Relaxed structures from a DFT study of Zr vacancy in Al3Zr (I4/mmm)

They can include metastable forms and reference structures, such as a clean host or a free molecule. Learned potentials proposed many of the starting structures, and made any amorphous part.

A periodic cell (Al96Zr31), relaxed in r2SCAN:
127
Lattice="8.0032 -8.0032 0 -8.0032 -8.0032 0 0 0 -17.2244" pbc="T T T"
Zr -4.001 -12.003 -15.187
Zr 0 -12.003 -15.187
Zr -4.001 -8.002 -15.187
Zr 0 -8.002 -15.187
Zr 4.002 -8.002 -15.183
Zr -4.001 -4 -15.183
Zr 0 -4 -15.183
Zr 0 0.001 -15.183
Al -2.001 -10.003 -15.067
Al 2.001 -10.003 -15.056
Al -6.002 -6.001 -15.051
Al -2 -6.001 -15.056
Al 2.001 -6.001 -15.051
Al 6.003 -6.002 -15.056
Al 2.001 -2 -15.056
Al -2.001 -2 -15.049
Al 0 -14.005 -12.911
Al -2.001 -12.007 -12.921
Al 2.002 -12.003 -12.911
Al -4.005 -10.003 -12.921
Al 0.004 -10.003 -12.921
Al 4.001 -10.003 -12.908
Al -6.003 -8.002 -12.912
Al -2.001 -7.998 -12.921
Al 2.002 -8.002 -12.911
Al 6.003 -8.001 -12.908
Al -4.001 -6 -12.912
Al 0 -6.001 -12.912
Al 4.002 -6.002 -12.912
Al -2.001 -4.002 -12.909
Al 2 -4 -12.912
Al 0.002 -2 -12.909
Al -3.993 -11.995 -10.754
Al -0.008 -11.995 -10.754
Al -8.002 -8.001 -10.768
Al -3.993 -8.01 -10.754
Al -0.008 -8.01 -10.754
Al 4.001 -8.001 -10.768
Al -4.002 -4.001 -10.768
Al 0.001 -4.001 -10.768
Zr -2 -10.003 -10.675
Zr 2.004 -10.003 -10.658
Zr -2.001 -5.998 -10.658
Zr 6.003 -6.004 -10.658
Zr -2 -1.999 -10.651
Zr 1.998 -2 -10.658
Zr -6.002 -6.001 -10.636
Zr 2.001 -6.001 -10.636
Al -0.008 -13.99 -8.599
Al 1.987 -11.995 -8.599
Al -2.001 -11.949 -8.575
Al -3.947 -10.003 -8.575
Al -0.054 -10.003 -8.575
Al 3.998 -10.003 -8.614
Al -2 -8.056 -8.575
Al -5.988 -8.011 -8.599
Al 1.987 -8.011 -8.599
Al 6.003 -7.998 -8.614
Al -3.992 -6.015 -8.599
Al -0.008 -6.015 -8.599
Al 4.011 -5.987 -8.599
Al -2 -4.004 -8.614
Al 2.016 -3.991 -8.599
Al 0.004 -1.999 -8.614
Zr -2 -14.003 -6.565
Zr -6.001 -10.003 -6.565
Zr 2 -10.003 -6.565
Zr -6.002 -6.001 -6.568
Zr -2 -6.002 -6.565
Zr 2.001 -6.001 -6.568
Zr -2 -1.999 -6.575
Al -3.909 -11.911 -6.473
Al -0.092 -11.912 -6.473
Al -3.909 -8.094 -6.473
Al -0.092 -8.094 -6.473
Al -7.997 -7.996 -6.435
Al 3.996 -7.996 -6.435
Al -4.007 -4.006 -6.435
Al 0.006 -4.006 -6.435
Al 0.008 -14 -4.316
Al -2.001 -12.018 -4.329
Al 1.997 -12.011 -4.316
Al -4.016 -10.003 -4.329
Al 0.015 -10.003 -4.329
Al 3.998 -10.003 -4.301
Al -5.998 -7.994 -4.316
Al -2 -7.988 -4.329
Al 1.997 -7.994 -4.316
Al 6.003 -7.998 -4.302
Al -4.009 -6.005 -4.316
Al 0.008 -6.005 -4.316
Al 3.994 -5.997 -4.316
Al -2 -4.004 -4.301
Al 2.005 -4.008 -4.316
Al 0.004 -1.999 -4.301
Al -2.001 -14.001 -2.201
Al -5.998 -10.003 -2.201
Al -2.001 -10.003 -2.238
Al 1.997 -10.003 -2.201
Al -6.002 -6.001 -2.168
Al -2.001 -6.005 -2.201
Al 2.001 -6.001 -2.168
Al -2.001 -2 -2.171
Zr -3.999 -12.001 -2.052
Zr -0.002 -12.001 -2.052
Zr -3.999 -8.004 -2.052
Zr -0.002 -8.005 -2.053
Zr 4.004 -8.005 -2.036
Zr -3.999 -3.998 -2.036
Zr -0.002 -3.998 -2.036
Zr -0.002 -0.001 -2.037
Al -0.002 -14.003 -0.004
Al -2.001 -12.003 -0.01
Al 2 -12.002 -0.004
Al -4.001 -10.003 -0.01
Al 0 -10.003 -0.01
Al 3.999 -10.003 0
Al -6.001 -8.004 -0.004
Al -2.001 -8.002 -0.01
Al 2 -8.004 -0.004
Al 6.003 -7.999 0
Al -3.999 -6.002 -0.004
Al -0.002 -6.002 -0.004
Al 4.004 -6 -0.004
Al -2.001 -4.003 0
Al 2.002 -3.998 -0.004
Al 0.003 -2 0

A periodic cell (Al96Zr31), relaxed in r2SCAN:
127
Lattice="8.0032 -8.0032 0 -8.0032 -8.0032 0 0 0 -17.2244" pbc="T T T"
Al -2.005 -7.995 -17.219
Al 0.002 -5.992 -17.217
Al -2 -3.99 -17.221
Zr 0 -16 -15.191
Zr -3.999 -12.002 -15.194
Zr 0.001 -12.002 -15.197
Zr 4.001 -12 -15.193
Zr -4.006 -7.997 -15.192
Zr 0.002 -7.997 -15.194
Zr 4.007 -7.997 -15.196
Zr 0.002 -3.995 -15.18
Al -1.998 -14.001 -15.053
Al 1.999 -14 -15.051
Al -2 -9.999 -15.066
Al 2.002 -9.999 -15.067
Al -6.004 -10 -15.044
Al 6.005 -9.999 -15.044
Al -2.001 -5.995 -15.042
Al 2.004 -5.996 -15.037
Al 0 -14.006 -12.914
Al -2.002 -12.008 -12.93
Al 2.004 -12.007 -12.928
Al -4.002 -10.002 -12.927
Al 0.003 -9.999 -12.946
Al 4.008 -10.003 -12.927
Al -6.004 -8 -12.914
Al -2.004 -7.997 -12.93
Al 2.008 -7.997 -12.929
Al 6.007 -7.999 -12.914
Al -4.003 -6.001 -12.914
Al 0.001 -5.999 -12.914
Al 4.009 -6.001 -12.914
Al -1.999 -4.003 -12.911
Al 2.004 -4.002 -12.909
Al 0.002 -2.001 -12.908
Al -3.986 -12.004 -10.753
Al 0 -11.988 -10.771
Al 3.996 -12.005 -10.758
Al -3.997 -8.008 -10.76
Al 0.005 -8.025 -10.765
Al 4.005 -8.011 -10.776
Al 0.003 -4.011 -10.761
Al 0.001 -0.001 -10.771
Zr -2.011 -10.002 -10.729
Zr 2.02 -10.005 -10.729
Zr -1.994 -2.008 -10.662
Zr 2.004 -2.005 -10.659
Zr 1.995 -14.009 -10.645
Zr -2.001 -6.005 -10.648
Zr 2.007 -6.004 -10.647
Zr 6.008 -6.008 -10.648
Al -0.005 -13.914 -8.555
Al 1.949 -11.927 -8.566
Al -3.93 -10.025 -8.591
Al -0.009 -10.015 -8.632
Al 3.944 -10.024 -8.602
Al -1.975 -8.085 -8.597
Al 2 -8.093 -8.597
Al -5.998 -8.02 -8.615
Al 5.995 -8.024 -8.616
Al 0.003 -6.058 -8.602
Al -4.002 -6 -8.602
Al 4.008 -6.008 -8.604
Al -2.012 -4.018 -8.603
Al 2.008 -4.013 -8.612
Al 0.002 -2.022 -8.621
Al -1.951 -11.909 -8.525
Zr 5.962 -6.08 -6.561
Zr -5.972 -6.048 -6.563
Zr -1.993 -6.047 -6.558
Zr 2.001 -6.025 -6.571
Zr -1.998 -2.024 -6.572
Zr 1.992 -2.03 -6.569
Al -3.932 -11.984 -6.487
Al 3.859 -11.893 -6.481
Al 0.162 -8.239 -6.504
Al 3.888 -8.13 -6.482
Al -4.008 -8.023 -6.492
Al -0.004 -0.018 -6.45
Al -0.007 -4.042 -6.441
Zr 0.022 -11.683 -6.262
Al -2.048 -9.801 -6.276
Al -0.006 -14.035 -4.352
Al -2.084 -12.026 -4.302
Al 2.082 -12.029 -4.266
Al -4.06 -9.985 -4.279
Al 4.041 -9.991 -4.305
Al -6.009 -8.004 -4.305
Al 5.998 -8.003 -4.311
Al 2.039 -7.945 -4.294
Al -3.995 -6.008 -4.312
Al 0.004 -6.009 -4.311
Al 3.999 -6.019 -4.32
Al -2.002 -4.018 -4.311
Al 1.998 -4.02 -4.308
Al -0.002 -2.017 -4.299
Al 0.009 -9.838 -4.178
Al -2.033 -7.906 -4.236
Al -2.002 -14.002 -2.188
Al 2 -13.999 -2.181
Al -2.015 -9.975 -2.151
Al 2.015 -9.982 -2.161
Al 2.012 -5.99 -2.187
Al -1.996 -1.995 -2.198
Al 1.992 -1.996 -2.167
Zr -3.995 -11.989 -2.055
Zr -0.003 -11.975 -2.129
Al -2.007 -5.983 -2.146
Zr 0.002 -15.997 -2.047
Zr 3.999 -11.994 -2.048
Zr -4.018 -7.991 -2.023
Zr 0.002 -7.983 -2.035
Zr 4.012 -7.997 -2.033
Zr 0.001 -3.996 -2.027
Al -0.001 -13.984 -0.024
Al -1.99 -11.995 -0.02
Al 1.99 -11.993 -0.018
Al -4.003 -9.998 0
Al 0.001 -10.002 -0.011
Al 4.006 -9.998 -0.003
Al -6.009 -7.994 -0.001
Al 2.006 -7.997 0
Al 6.009 -7.996 -0.006
Al -4.01 -5.991 0
Al 4.011 -5.992 -0.008
Al 2.003 -3.992 0.001
Al -0.001 -1.996 0.001

A periodic cell (Al96Zr31), relaxed in r2SCAN:
127
Lattice="8.0032 -8.0032 0 -8.0032 -8.0032 0 0 0 -17.2244" pbc="T T T"
Al 1.989 -8 -17.218
Al -0.017 -5.998 -17.216
Al -2.018 -3.997 -17.222
Al 1.985 -3.995 -17.22
Al -0.014 -2.001 -17.222
Zr -0.016 -12.008 -15.196
Zr 3.984 -12.007 -15.193
Zr -4.022 -8.002 -15.195
Zr -0.017 -8.003 -15.193
Zr 3.991 -8.002 -15.191
Zr 7.988 -8.002 -15.19
Zr -0.017 -4.001 -15.179
Zr 3.987 -4.003 -15.191
Al 1.983 -14.006 -15.052
Al -2.018 -10.005 -15.066
Al 1.985 -10.004 -15.065
Al 5.989 -10.005 -15.043
Al -2.019 -6.001 -15.036
Al 1.986 -6.001 -15.041
Al 5.989 -6.002 -15.05
Al 1.983 -2.002 -15.043
Al -0.015 -14.011 -12.913
Al -2.019 -12.012 -12.927
Al 1.987 -12.014 -12.929
Al -4.023 -10.008 -12.926
Al -0.018 -10.004 -12.945
Al 3.987 -10.007 -12.926
Al -6.022 -8.004 -12.913
Al -2.023 -8.002 -12.928
Al 1.989 -8.003 -12.929
Al 5.989 -8.005 -12.913
Al -4.024 -6.006 -12.913
Al -0.016 -6.004 -12.913
Al 3.988 -6.006 -12.913
Al -2.019 -4.007 -12.908
Al 1.984 -4.009 -12.91
Al -0.017 -2.006 -12.907
Al -0.015 -11.993 -10.77
Al 3.971 -12.009 -10.752
Al -4.02 -8.017 -10.775
Al -0.02 -8.031 -10.764
Al 3.982 -8.014 -10.76
Al 7.988 -8.01 -10.77
Al -0.018 -4.016 -10.76
Al 3.992 -4.008 -10.757
Zr -2.035 -10.01 -10.727
Zr 1.996 -10.008 -10.728
Zr 5.985 -10.014 -10.658
Zr 1.979 -2.013 -10.661
Zr 1.98 -14.016 -10.647
Zr -2.022 -6.01 -10.646
Zr 1.986 -6.011 -10.647
Zr 5.993 -6.011 -10.644
Al -0.01 -13.92 -8.554
Al -1.964 -11.932 -8.565
Al -3.96 -10.029 -8.601
Al -0.006 -10.02 -8.632
Al 3.915 -10.03 -8.59
Al -2.015 -8.098 -8.596
Al 1.96 -8.091 -8.596
Al -6.01 -8.029 -8.615
Al 5.983 -8.026 -8.614
Al -0.019 -6.063 -8.601
Al -4.023 -6.013 -8.603
Al 3.987 -6.006 -8.601
Al -2.023 -4.019 -8.611
Al 1.997 -4.024 -8.602
Al -0.017 -2.028 -8.62
Al 1.936 -11.914 -8.524
Zr -5.977 -6.085 -6.56
Zr 1.977 -6.053 -6.557
Zr 5.957 -6.053 -6.562
Zr -2.017 -6.03 -6.57
Zr -2.007 -2.036 -6.568
Zr 1.983 -2.029 -6.571
Al 3.916 -11.988 -6.486
Al -3.874 -11.899 -6.48
Al -0.179 -8.245 -6.502
Al -3.903 -8.135 -6.481
Al 3.993 -8.029 -6.49
Al -0.008 -4.048 -6.44
Al -0.011 -0.023 -6.449
Zr -0.036 -11.689 -6.261
Al 2.032 -9.805 -6.274
Al -0.009 -14.041 -4.351
Al -2.097 -12.034 -4.265
Al 2.069 -12.031 -4.301
Al -4.056 -9.997 -4.303
Al 4.045 -9.99 -4.278
Al -6.013 -8.008 -4.31
Al -2.055 -7.95 -4.292
Al 5.994 -8.01 -4.304
Al -4.014 -6.024 -4.319
Al -0.02 -6.015 -4.31
Al 3.979 -6.014 -4.311
Al -2.013 -4.025 -4.307
Al 1.986 -4.024 -4.31
Al -0.013 -2.022 -4.298
Al -0.024 -9.843 -4.176
Al 2.018 -7.911 -4.235
Al 1.987 -14.007 -2.187
Al -2.031 -9.987 -2.16
Al 5.997 -10.005 -2.166
Al -2.028 -5.995 -2.186
Al 5.988 -6.001 -2.18
Al 1.98 -2 -2.197
Zr -0.013 -11.98 -2.128
Zr 3.98 -11.994 -2.054
Al 2 -9.98 -2.15
Al 1.992 -5.989 -2.145
Zr -4.027 -8.002 -2.032
Zr -0.017 -7.988 -2.033
Zr 4.003 -7.996 -2.022
Zr 7.986 -7.999 -2.046
Zr -0.016 -4.002 -2.026
Zr 3.989 -3.996 -2.047
Al -0.014 -13.989 -0.023
Al -2.005 -11.999 -0.017
Al 1.974 -12 -0.019
Al -4.021 -10.004 -0.002
Al -0.016 -10.008 -0.01
Al 3.988 -10.004 0.001
Al -6.024 -8.001 -0.005
Al -2.021 -8.002 0.001
Al 5.994 -7.999 0
Al -4.026 -5.997 -0.007
Al 3.994 -5.996 0.001
